Relaxed crystal structures

CePt3 (Pm-3m), relaxed in r2SCAN:
{"group": "Pm-3m", "cell": {"a": 4.146}, "sites": [["Ce", "1a", 0, 0, 0], ["Pt", "3c", 0, 0.5, 0.5]]}

ThPt3 (R-3m), relaxed in r2SCAN:
{"group": "R-3m", "cell": {"a": 5.423, "c": 27.053}, "sites": [["Th", "3a", 0, 0, 0], ["Th", "6c", 0, 0, 0.1373], ["Pt", "3b", 0, 0, 0.5], ["Pt", "6c", 0, 0, 0.333], ["Pt", "18h", 0.5017, 0.4983, 0.0847]]}
